Relaxed point defects in Ba2SbInSe5 (Cmc21)

Each is one defect in a periodic cell, named by the atoms that it adds and removes. Nearby atoms may have rearranged, and its site needn't be the most stable one. Unless it was free, the lattice is the bulk crystal's, which may come from another functional.

Sb in place of one Ba atom (Ba11In6Sb7Se30, charge +1), relaxed in r2SCAN+rVV10:
54
Lattice="-6.4555 -9.5136 0 6.4555 -9.5136 0 0 0 13.1552" pbc="T T T"
Ba -2.284 -7.389 0.023
Se 0.02 -13.648 0.253
Se -2.125 -4.129 0.35
Se 2.066 -4.132 0.312
Se -2.162 -10.446 1.708
Se 2.131 -10.332 1.724
Se -0.008 -0.875 1.689
Se 4.468 -6.759 2.121
Sb -0.043 -4.151 2.121
Sb -2.231 -13.539 2.155
Sb 2.217 -13.669 2.275
Se -0.051 -6.775 2.437
Se -4.379 -6.729 2.453
In 4.31 -10.681 3.148
In -4.35 -10.698 3.165
In -0.004 -10.653 3.195
Se -0.045 -13.133 4.183
Se 2.297 -3.678 4.184
Se -2.244 -3.637 4.251
Ba -0.037 -16.57 4.933
Ba 2.156 -7.073 4.874
Ba -2.19 -7.045 5.014
Se -4.328 -9.463 5.397
Se -0.021 -9.417 5.432
Se 4.287 -9.437 5.381
Ba -2.158 -11.68 6.576
Ba 2.119 -11.631 6.584
Ba -0.023 -2.122 6.587
Se 2.024 -14.885 6.89
Se 0.158 -5.389 6.901
Se -2.208 -14.945 6.958
Se -0.019 -18.153 8.299
Se -2.192 -8.681 8.297
Se 2.178 -8.638 8.387
Sb 0.076 -14.863 8.724
Sb 2.091 -5.337 8.677
Sb -2.213 -5.37 8.837
Se 0.004 -12.26 9.039
Se 4.279 -12.271 9.032
Se -4.342 -12.247 8.993
In -4.338 -8.403 9.797
In -0.049 -8.364 9.761
In 4.349 -8.371 9.847
Se 2.233 -15.371 10.739
Se -0.211 -5.894 10.774
Se -1.997 -15.462 11.068
Ba -2.21 -11.936 11.504
Ba -0.02 -2.409 11.539
Ba 2.189 -11.883 11.559
Se -4.375 -9.567 12.033
Se -0.059 -9.588 12.006
Se 4.374 -9.493 12.129
Sb -0.352 -16.257 13.055
Ba 2.055 -7.381 13.11

Sb in place of one In atom (Ba12In5Sb7Se30, charge +2), relaxed in r2SCAN+rVV10:
54
Lattice="-6.4555 -9.5136 0 6.4555 -9.5136 0 0 0 13.1552" pbc="T T T"
Se -2.27 -4.084 0.325
Se 2.262 -4.092 0.321
Se 0.005 -13.581 0.368
Se -2.143 -10.361 1.709
Se 2.138 -10.368 1.71
Se -0.002 -0.768 1.712
Sb -2.238 -13.701 2.109
Sb 2.215 -13.709 2.104
Sb -0.016 -4.119 2.24
Se -4.297 -6.767 2.418
Se 4.296 -6.76 2.418
Se -0.006 -6.709 2.454
Sb -0.005 -10.787 3.155
In -4.358 -10.661 3.206
In 4.35 -10.663 3.205
Se -2.039 -3.615 4.191
Se 2.052 -3.616 4.185
Se 0.01 -13.036 4.339
Ba -0.005 -16.644 4.959
Ba -2.185 -6.982 4.977
Ba 2.175 -6.99 4.967
Se -0.005 -9.447 5.28
Se 4.262 -9.452 5.433
Se -4.263 -9.449 5.434
Ba -2.181 -11.681 6.635
Ba 2.18 -11.678 6.639
Ba 0.001 -2.155 6.61
Se -2.107 -14.907 6.87
Se 2.094 -14.903 6.861
Se 0.014 -5.406 6.899
Se -2.121 -8.693 8.295
Se 2.134 -8.686 8.299
Se 0.003 -18.247 8.369
Sb 0.01 -14.918 8.712
Sb 2.155 -5.377 8.743
Sb -2.132 -5.38 8.752
Se -4.324 -12.292 9.042
Se -0.001 -12.304 8.987
Se 4.33 -12.296 9.043
In -4.272 -8.385 9.782
In 0.004 -8.363 9.777
In 4.28 -8.378 9.79
Se -2.185 -15.428 10.777
Se 2.206 -15.431 10.766
Se -0.018 -5.862 10.764
Ba -2.121 -11.977 11.469
Ba 2.123 -11.975 11.465
Ba 0.001 -2.441 11.575
Se -0.004 -9.571 12.021
Se -4.266 -9.596 12.056
Se 4.261 -9.597 12.061
Ba 0.001 -16.838 13.096
Ba -2.141 -7.315 13.112
Ba 2.136 -7.318 13.112

In in place of one Se atom (Ba12In7Sb6Se29, charge +1), loosely relaxed in r2SCAN+rVV10:
54
Lattice="-6.4555 -9.5136 0 6.4555 -9.5136 0 0 0 13.1552" pbc="T T T"
Se -2.008 -4.152 0.252
Se 2.01 -4.158 0.261
In -0.026 -13.176 1.012
Se -2.148 -10.403 1.715
Se 2.177 -10.371 1.729
Se 0.016 -0.811 1.724
Sb -2.572 -13.765 2.121
Sb 2.566 -13.68 2.111
Sb 0.002 -4.082 2.26
Se -4.274 -6.756 2.365
Se 4.282 -6.841 2.351
Se 0.002 -6.706 2.476
In -4.312 -10.626 3.232
In 0.009 -10.555 3.211
In 4.339 -10.591 3.232
Se 0.01 -13.12 3.92
Se -2.005 -3.51 4.367
Se 1.94 -3.497 4.402
Ba -0.001 -16.489 4.909
Ba -2.154 -7.002 4.972
Ba 2.15 -7.004 4.966
Se -4.289 -9.35 5.438
Se -0.001 -9.418 5.469
Se 4.293 -9.353 5.455
Ba -2.169 -11.67 6.536
Ba 2.159 -11.666 6.545
Ba -0.008 -2.044 6.615
Se -2.148 -14.899 6.91
Se 2.142 -14.895 6.911
Se 0.003 -5.359 6.947
Se 0.009 -18.137 8.32
Se -2.156 -8.679 8.314
Se 2.164 -8.676 8.318
Sb 0.012 -14.878 8.75
Sb -2.121 -5.385 8.747
Sb 2.14 -5.379 8.741
Se -4.302 -12.282 9.002
Se -0.002 -12.266 9.013
Se 4.304 -12.287 9.006
In 0 -8.42 9.775
In -4.298 -8.321 9.773
In 4.311 -8.318 9.769
Se -0.009 -5.946 10.789
Se -2.104 -15.387 10.856
Se 2.109 -15.389 10.857
Ba -2.221 -12.01 11.467
Ba 2.215 -12.002 11.467
Ba 0.003 -2.407 11.466
Se -0.006 -9.691 12.014
Se -4.296 -9.587 11.997
Se 4.297 -9.587 11.99
Ba 0.001 -16.913 13.118
Ba -2.121 -7.412 13.14
Ba 2.115 -7.414 13.125

In in place of one Se atom (Ba12In7Sb6Se29, charge +3), relaxed in r2SCAN+rVV10:
54
Lattice="-6.4555 -9.5136 0 6.4555 -9.5136 0 0 0 13.1552" pbc="T T T"
Se -2.038 -4.215 0.242
Se 2.037 -4.223 0.236
In -0.005 -12.566 1.139
Se 0.003 -0.888 1.626
Se 2.09 -10.35 1.731
Se -2.07 -10.344 1.728
Sb -0.004 -4.236 2.091
Sb -2.566 -13.805 2.158
Sb 2.551 -13.805 2.17
Se -4.23 -6.811 2.429
Se 0.004 -6.814 2.45
Se 4.249 -6.808 2.421
In -4.316 -10.605 3.109
In 4.326 -10.618 3.115
In 0.008 -10.409 3.376
Se 0.01 -13.041 3.994
Se -2.202 -3.679 4.088
Se 2.214 -3.657 4.082
Ba 0.004 -16.546 4.995
Ba -2.152 -7.087 5.039
Ba 2.159 -7.085 5.032
Se -4.302 -9.489 5.381
Se 4.314 -9.491 5.381
Se 0.006 -9.391 5.651
Ba -2.142 -11.711 6.556
Ba 2.151 -11.71 6.559
Ba 0.007 -2.1 6.635
Se -2.156 -14.932 6.904
Se 2.166 -14.929 6.905
Se 0.011 -5.35 6.888
Se 0.013 -18.178 8.313
Se -2.175 -8.696 8.315
Se 2.196 -8.694 8.317
Sb -2.119 -5.392 8.73
Sb 2.147 -5.398 8.726
Sb 0.015 -14.895 8.757
Se -4.306 -12.298 8.97
Se 0.007 -12.288 8.989
Se 4.316 -12.291 8.972
In 0.008 -8.404 9.726
In -4.306 -8.328 9.778
In 4.328 -8.326 9.776
Se -2.089 -15.376 10.846
Se 2.106 -15.379 10.844
Se 0.005 -5.947 10.773
Ba -2.207 -11.984 11.383
Ba 2.215 -11.988 11.391
Ba 0.006 -2.42 11.433
Se 0.004 -9.695 11.957
Se -4.31 -9.6 12.007
Se 4.318 -9.6 12.001
Ba 0.005 -16.892 13.099
Ba -2.107 -7.456 13.074
Ba 2.118 -7.462 13.075

In in place of one Se atom (Ba12In7Sb6Se29, charge +5), relaxed in r2SCAN+rVV10:
54
Lattice="-6.4555 -9.5136 0 6.4555 -9.5136 0 0 0 13.1552" pbc="T T T"
Ba -2.084 -7.528 0.001
Se -2.071 -4.302 0.193
Se 2.098 -4.294 0.202
In -0.035 -12.662 1.193
Se 0.013 -0.881 1.624
Se -2.066 -10.421 1.734
Se 2.093 -10.412 1.72
Sb -0.015 -4.294 2.069
Sb -2.6 -13.857 2.181
Sb 2.55 -13.831 2.177
Se 4.221 -6.857 2.433
Se -4.209 -6.841 2.434
Se 0.005 -6.845 2.498
In -4.32 -10.627 3.115
In 4.334 -10.621 3.105
In 0.024 -10.456 3.379
Se 0.059 -13.075 4.023
Se -2.13 -3.71 4.053
Se 2.127 -3.706 4.081
Ba 0.011 -16.58 4.9
Ba -2.173 -7.084 5.067
Ba 2.177 -7.085 5.078
Se -4.293 -9.495 5.379
Se 4.3 -9.497 5.372
Se 0.009 -9.387 5.634
Ba -2.143 -11.675 6.544
Ba 2.162 -11.708 6.546
Ba 0.002 -2.011 6.662
Se -2.002 -14.909 6.949
Se -0.012 -5.266 6.872
Se 2.036 -14.95 6.99
Se 0.005 -17.913 8.296
Se -2.158 -8.651 8.283
Se 2.182 -8.686 8.28
Sb -0.001 -14.902 8.73
Sb 2.063 -5.33 8.746
Sb -2.02 -5.315 8.76
Se 0.002 -12.351 9.019
Se -4.318 -12.256 9.004
Se 4.334 -12.24 9.016
In 0.014 -8.403 9.71
In 4.279 -8.367 9.757
In -4.267 -8.345 9.755
Se -1.948 -15.318 10.632
Se 1.906 -15.312 10.648
Se 0.041 -5.904 10.731
Ba -2.217 -11.961 11.442
Ba 2.224 -11.975 11.459
Ba 0.009 -2.413 11.526
Se 0.004 -9.688 11.925
Se 4.33 -9.553 12.001
Se -4.321 -9.546 11.995
Ba 0.006 -16.863 13.133
Ba 2.101 -7.523 13.151

In in place of one Se atom (Ba12In7Sb6Se29, charge -1), relaxed in r2SCAN+rVV10:
54
Lattice="-6.4555 -9.5136 0 6.4555 -9.5136 0 0 0 13.1552" pbc="T T T"
Se -0.017 -13.591 0.237
Se -2.035 -4.095 0.343
Se 2.036 -4.083 0.345
Se -2.169 -10.329 1.707
Se 2.166 -10.331 1.702
Se -0.004 -0.827 1.755
Sb -2.127 -13.607 2.121
Sb 2.104 -13.619 2.12
Sb -0.01 -4.144 2.144
Se -4.305 -6.72 2.399
Se 4.29 -6.709 2.401
Se -0.003 -6.748 2.482
In 0 -10.638 3.13
In -4.297 -10.659 3.213
In 4.288 -10.659 3.208
Se 0.009 -13.131 4.132
Se -2.39 -3.621 4.218
Se 2.383 -3.622 4.228
Ba -0.008 -16.495 4.828
Ba -2.199 -7.088 5.023
Ba 2.181 -7.072 5.032
Se -0.002 -9.463 5.38
Se -4.411 -9.468 5.493
Se 4.396 -9.459 5.48
Ba -0.007 -2.527 6.257
Ba -2.143 -11.673 6.632
Ba 2.141 -11.651 6.635
Se -0.023 -5.596 6.912
Se -2.013 -14.963 6.973
Se 2.034 -14.944 6.96
In 0.054 -18.911 8.256
Se -2.073 -8.721 8.34
Se 2.12 -8.646 8.319
Sb -2.155 -5.394 8.802
Sb 2.181 -5.392 8.823
Sb 0.022 -14.986 8.888
Se -4.416 -12.261 8.934
Se 4.394 -12.282 8.941
Se 0.002 -12.309 9.051
In 0.022 -8.353 9.75
In -4.335 -8.166 9.666
In 4.392 -8.209 9.665
Se 0.015 -5.86 10.772
Se -2.347 -15.229 10.876
Se 2.338 -15.223 10.915
Ba -2.205 -11.874 11.476
Ba 2.195 -11.891 11.498
Ba -0.005 -2.366 11.54
Se -0.003 -9.558 12.015
Se -4.313 -9.489 11.991
Se 4.283 -9.499 12.004
Ba -0.008 -16.839 13.066
Ba -2.139 -7.349 13.133
Ba 2.132 -7.34 13.131

In in place of one Se atom (Ba12In7Sb6Se29, charge -3), relaxed in r2SCAN+rVV10:
54
Lattice="-6.4555 -9.5136 0 6.4555 -9.5136 0 0 0 13.1552" pbc="T T T"
Se -0.03 -13.635 0.28
Se -2.018 -4.068 0.364
Se 2.053 -4.051 0.381
Se -2.1 -10.355 1.686
Se 2.111 -10.334 1.656
Se -0.001 -0.821 1.722
Sb 2.142 -13.607 2.148
Sb -2.148 -13.608 2.15
Sb 0 -4.072 2.176
Se -4.277 -6.709 2.39
Se 4.267 -6.716 2.388
Se 0.007 -6.691 2.511
In 4.262 -10.608 3.144
In -4.269 -10.619 3.158
In 0.014 -10.647 3.156
Se 0.044 -13.11 4.174
Se -2.338 -3.559 4.221
Se 2.319 -3.565 4.251
Ba -0.007 -16.468 4.851
Ba -2.19 -7.028 5.044
Ba 2.177 -7.005 5.068
Se -4.394 -9.414 5.414
Se 0.004 -9.421 5.391
Se 4.375 -9.413 5.404
Ba -0.007 -2.321 6.438
Ba -2.17 -11.587 6.635
Ba 2.17 -11.599 6.628
Se 2.106 -14.867 6.861
Se -2.074 -14.844 6.862
Se -0.03 -5.46 6.893
In 0.017 -18.307 8.026
Se -2.151 -8.527 8.324
Se 2.147 -8.521 8.313
Sb 0.014 -15.429 8.457
Sb -2.057 -5.429 8.931
Sb 2.07 -5.417 8.932
Se 4.34 -12.253 9.006
Se -4.353 -12.235 8.995
Se 0.003 -11.982 9.007
In 0 -9.358 9.44
In 4.387 -8.363 9.816
In -4.386 -8.345 9.847
Se 0.021 -5.621 10.79
Se -2.444 -15.326 10.927
Se 2.442 -15.327 10.979
Ba -2.168 -11.989 11.499
Ba 2.165 -12.001 11.515
Ba 0.001 -2.286 11.477
Se -0.002 -9.555 12
Se -4.21 -9.565 12.191
Se 4.2 -9.561 12.173
Ba -0.004 -16.854 13.04
Ba -2.073 -7.326 13.112
Ba 2.075 -7.309 13.093

In in place of one Se atom (Ba12In7Sb6Se29, charge +2, atomic moments summing to 0.5 μB), relaxed in r2SCAN+rVV10:
54
Lattice="-6.4555 -9.5136 0 6.4555 -9.5136 0 0 0 13.1552" pbc="T T T"
Se -2.057 -4.173 0.244
Se 2.062 -4.189 0.281
In -0.078 -12.795 1.105
Se -2.082 -10.397 1.723
Se 2.155 -10.336 1.737
Se 0.028 -0.833 1.664
Sb -2.547 -13.869 2.185
Sb 2.572 -13.696 2.168
Sb 0.02 -4.155 2.169
Se 4.283 -6.905 2.396
Se -4.237 -6.731 2.425
Se 0.005 -6.756 2.466
In -4.304 -10.636 3.17
In 4.355 -10.548 3.161
In 0.04 -10.47 3.307
Se 0.021 -13.064 4.003
Se -2.165 -3.598 4.168
Se 1.929 -3.555 4.277
Ba 0.004 -16.51 4.976
Ba -2.15 -7.043 5.018
Ba 2.154 -7.042 5.003
Se -4.295 -9.413 5.401
Se 4.312 -9.429 5.436
Se 0.002 -9.396 5.574
Ba -2.167 -11.685 6.543
Ba 2.152 -11.68 6.569
Ba -0.003 -2.077 6.626
Se -2.172 -14.906 6.908
Se 2.163 -14.903 6.918
Se -0.01 -5.356 6.935
Se 0.013 -18.15 8.313
Se -2.168 -8.675 8.322
Se 2.178 -8.672 8.325
Sb 2.146 -5.378 8.738
Sb 0.017 -14.876 8.762
Sb -2.121 -5.378 8.755
Se -4.312 -12.278 8.991
Se -0.009 -12.266 9.001
Se 4.313 -12.278 8.999
In 0.001 -8.393 9.757
In -4.307 -8.313 9.781
In 4.325 -8.313 9.772
Se -2.098 -15.369 10.848
Se -0.005 -5.932 10.799
Se 2.079 -15.368 10.853
Ba -2.222 -11.985 11.421
Ba 2.207 -11.967 11.432
Ba 0.004 -2.417 11.47
Se -0.01 -9.678 11.987
Se -4.309 -9.58 12.008
Se 4.317 -9.58 11.996
Ba 0.001 -16.874 13.119
Ba -2.117 -7.425 13.118
Ba 2.117 -7.435 13.102

In in place of one Se atom (Ba12In7Sb6Se29, charge -2, atomic moments summing to 0.6 μB), loosely relaxed in r2SCAN+rVV10:
54
Lattice="-6.4555 -9.5136 0 6.4555 -9.5136 0 0 0 13.1552" pbc="T T T"
Se -0.027 -13.626 0.289
Se -2.036 -4.068 0.358
Se 2.062 -4.06 0.368
Se -2.147 -10.324 1.711
Se 2.149 -10.311 1.696
Se 0.001 -0.804 1.733
Sb -2.155 -13.598 2.152
Sb 2.139 -13.595 2.157
Sb -0.005 -4.093 2.165
Se -4.281 -6.699 2.384
Se 4.27 -6.704 2.384
Se 0.004 -6.701 2.495
In 0.005 -10.623 3.147
In -4.297 -10.616 3.202
In 4.292 -10.605 3.191
Se 0.035 -13.089 4.167
Se -2.316 -3.562 4.229
Se 2.301 -3.565 4.257
Ba -0.005 -16.453 4.837
Ba -2.193 -7.015 5.023
Ba 2.182 -6.999 5.044
Se 0.003 -9.411 5.385
Se -4.393 -9.404 5.462
Se 4.383 -9.402 5.455
Ba -0.005 -2.319 6.458
Ba -2.154 -11.612 6.627
Ba 2.156 -11.618 6.625
Se -2.03 -14.887 6.888
Se 2.064 -14.898 6.88
Se -0.023 -5.449 6.884
In 0.018 -18.343 8.187
Se -2.093 -8.521 8.266
Se 2.097 -8.519 8.266
Sb 0.018 -15.349 8.583
Sb -2.033 -5.417 8.895
Sb 2.053 -5.409 8.907
Se 4.337 -12.256 8.998
Se -4.345 -12.242 8.99
Se 0.002 -11.994 9.026
In 0.002 -9.379 9.47
In 4.265 -8.351 9.762
In -4.247 -8.337 9.781
Se 0.018 -5.644 10.774
Se -2.413 -15.353 10.89
Se 2.409 -15.358 10.928
Ba -2.174 -12.003 11.514
Ba 2.168 -12.014 11.526
Ba 0 -2.328 11.472
Se -0.006 -9.565 12.023
Se -4.232 -9.555 12.101
Se 4.217 -9.555 12.093
Ba -0.005 -16.846 13.036
Ba -2.088 -7.324 13.106
Ba 2.085 -7.316 13.091

In in place of one Ba atom (Ba11In7Sb6Se30, charge +1), relaxed in r2SCAN+rVV10:
54
Lattice="-6.4555 -9.5136 0 6.4555 -9.5136 0 0 0 13.1552" pbc="T T T"
Ba -2.179 -7.351 0.016
Ba 2.217 -7.427 0.166
Se 0.187 -13.64 0.333
Se 1.951 -4.214 0.29
Se -2.19 -4.119 0.408
Se -2.125 -10.296 1.642
Se 0.024 -0.888 1.638
Se 2.192 -10.34 1.83
Sb -0.001 -4.167 2.129
Sb -2.056 -13.584 2.23
Sb 2.098 -13.564 2.243
Se -0.051 -6.769 2.508
Se -1.872 -16.178 2.64
Se -4.388 -6.729 2.616
In -4.274 -10.671 3.075
In 4.412 -10.616 3.221
In -0.044 -10.518 3.199
Se -0.178 -13.003 4.126
Se 2.347 -3.571 4.163
Se -2.19 -3.446 4.42
In 0.265 -16.893 4.622
Ba 2.227 -7.053 4.943
Ba -2.161 -6.905 5.17
Se -4.357 -9.351 5.284
Se 4.73 -9.112 5.32
Se 0.019 -9.39 5.482
Se 1.392 -15.2 6.381
Ba 2.056 -11.765 6.578
Ba -2.178 -11.638 6.592
Ba 0.053 -2.131 6.598
Se -2.263 -14.902 6.931
Se 0.215 -5.351 6.887
Se -2.18 -8.725 8.255
Se 2.192 -8.721 8.29
Se -0.053 -18.274 8.415
Sb -0.149 -15.053 8.655
Sb -2.119 -5.386 8.747
Sb 2.204 -5.329 8.719
Se -0.029 -12.408 8.998
Se 4.288 -12.307 8.971
Se -4.275 -12.238 9.062
In -0.007 -8.42 9.672
In -4.302 -8.414 9.755
In 4.257 -8.385 9.873
Se 2.258 -15.404 10.606
Se -0.366 -5.902 10.619
Se -2.136 -15.464 10.92
Ba 2.153 -11.975 11.481
Ba -0.021 -2.439 11.514
Ba -2.127 -12.029 11.614
Se -4.274 -9.593 12.019
Se 0.026 -9.527 11.969
Se 4.287 -9.626 12.102
Ba 0.043 -16.882 13.123

In in place of one Sb atom (Ba12In7Sb5Se30, charge -2), relaxed in r2SCAN+rVV10:
54
Lattice="-6.4555 -9.5136 0 6.4555 -9.5136 0 0 0 13.1552" pbc="T T T"
Se -0.001 -13.621 0.348
Se -2.229 -4.111 0.326
Se 2.234 -4.108 0.327
Se -2.146 -10.332 1.735
Se 2.146 -10.331 1.733
Se 0.003 -0.836 1.662
Sb -2.156 -13.66 2.166
Sb 2.141 -13.657 2.168
Sb -0.009 -4.104 2.157
Se 0 -6.715 2.391
Se -4.357 -6.74 2.475
Se 4.357 -6.743 2.475
In -4.326 -10.661 3.157
In 0 -10.687 3.197
In 4.326 -10.658 3.152
Se -2.053 -3.599 4.172
Se 2.062 -3.602 4.177
Se 0.009 -13.114 4.285
Ba -2.128 -7.102 4.887
Ba 2.127 -7.098 4.89
Ba -0.001 -16.452 5.238
Se 0.003 -9.457 5.432
Se -4.329 -9.439 5.401
Se 4.335 -9.439 5.398
Ba -2.166 -11.658 6.626
Ba 2.171 -11.654 6.625
Ba 0.002 -2.194 6.581
Se -2.448 -14.882 6.798
Se 2.463 -14.877 6.791
Se 0.003 -5.446 6.899
Se 0.007 -18.305 8.304
Se -2.184 -8.63 8.305
Se 2.193 -8.639 8.311
In 0.005 -14.77 8.693
Sb -2.143 -5.434 8.69
Sb 2.151 -5.438 8.692
Se -4.333 -12.309 9.022
Se 4.335 -12.305 9.02
Se -0.001 -11.917 8.996
In 0.002 -8.526 9.777
In -4.343 -8.302 9.762
In 4.355 -8.304 9.762
Se -2.149 -15.45 10.873
Se 2.162 -15.447 10.872
Se 0.011 -6.027 10.856
Ba -2.124 -11.986 11.458
Ba 2.129 -11.988 11.454
Ba 0.001 -2.54 11.522
Se -4.312 -9.629 11.969
Se 4.308 -9.63 11.971
Se 0.001 -9.608 12.107
Ba 0 -16.877 13.114
Ba -2.175 -7.354 13.103
Ba 2.178 -7.353 13.101

In in place of one Sb atom (Ba12In7Sb5Se30, charge -1, atomic moments summing to 0.6 μB), relaxed in r2SCAN+rVV10:
54
Lattice="-6.4555 -9.5136 0 6.4555 -9.5136 0 0 0 13.1552" pbc="T T T"
Se -0.005 -13.63 0.339
Se -2.223 -4.117 0.319
Se 2.23 -4.112 0.321
Se -2.146 -10.349 1.72
Se 2.147 -10.343 1.717
Se 0.002 -0.841 1.68
Sb -2.155 -13.658 2.159
Sb 2.14 -13.653 2.159
Sb -0.01 -4.132 2.179
Se 0.001 -6.737 2.418
Se -4.329 -6.743 2.46
Se 4.329 -6.749 2.462
In -4.314 -10.668 3.157
In 0.001 -10.683 3.191
In 4.312 -10.663 3.154
Se -2.074 -3.612 4.188
Se 2.077 -3.615 4.193
Se 0.013 -13.117 4.269
Ba -2.147 -7.057 4.95
Ba 2.145 -7.058 4.955
Ba 0 -16.516 5.091
Se -4.307 -9.449 5.4
Se 0.002 -9.443 5.422
Se 4.314 -9.448 5.4
Ba -2.151 -11.677 6.6
Ba 2.158 -11.68 6.597
Ba 0.003 -2.172 6.579
Se -2.255 -14.924 6.912
Se 2.268 -14.93 6.916
Se 0 -5.417 6.919
Se 0.004 -18.246 8.256
Se -2.157 -8.655 8.309
Se 2.171 -8.665 8.305
Sb -2.162 -5.398 8.716
Sb 2.176 -5.4 8.717
In 0.004 -14.775 8.758
Se -4.317 -12.294 9.021
Se 4.321 -12.29 9.021
Se 0.004 -12.117 9.003
In -4.34 -8.338 9.731
In 4.346 -8.343 9.733
In 0.007 -8.392 9.774
Se -2.049 -15.434 10.778
Se 2.054 -15.43 10.78
Se 0.014 -5.943 10.85
Ba -2.128 -11.974 11.483
Ba 2.133 -11.977 11.483
Ba 0.002 -2.515 11.543
Se -4.31 -9.605 11.961
Se -0.001 -9.581 12.042
Se 4.307 -9.608 11.965
Ba 0.001 -16.884 13.131
Ba -2.176 -7.348 13.11
Ba 2.18 -7.345 13.108
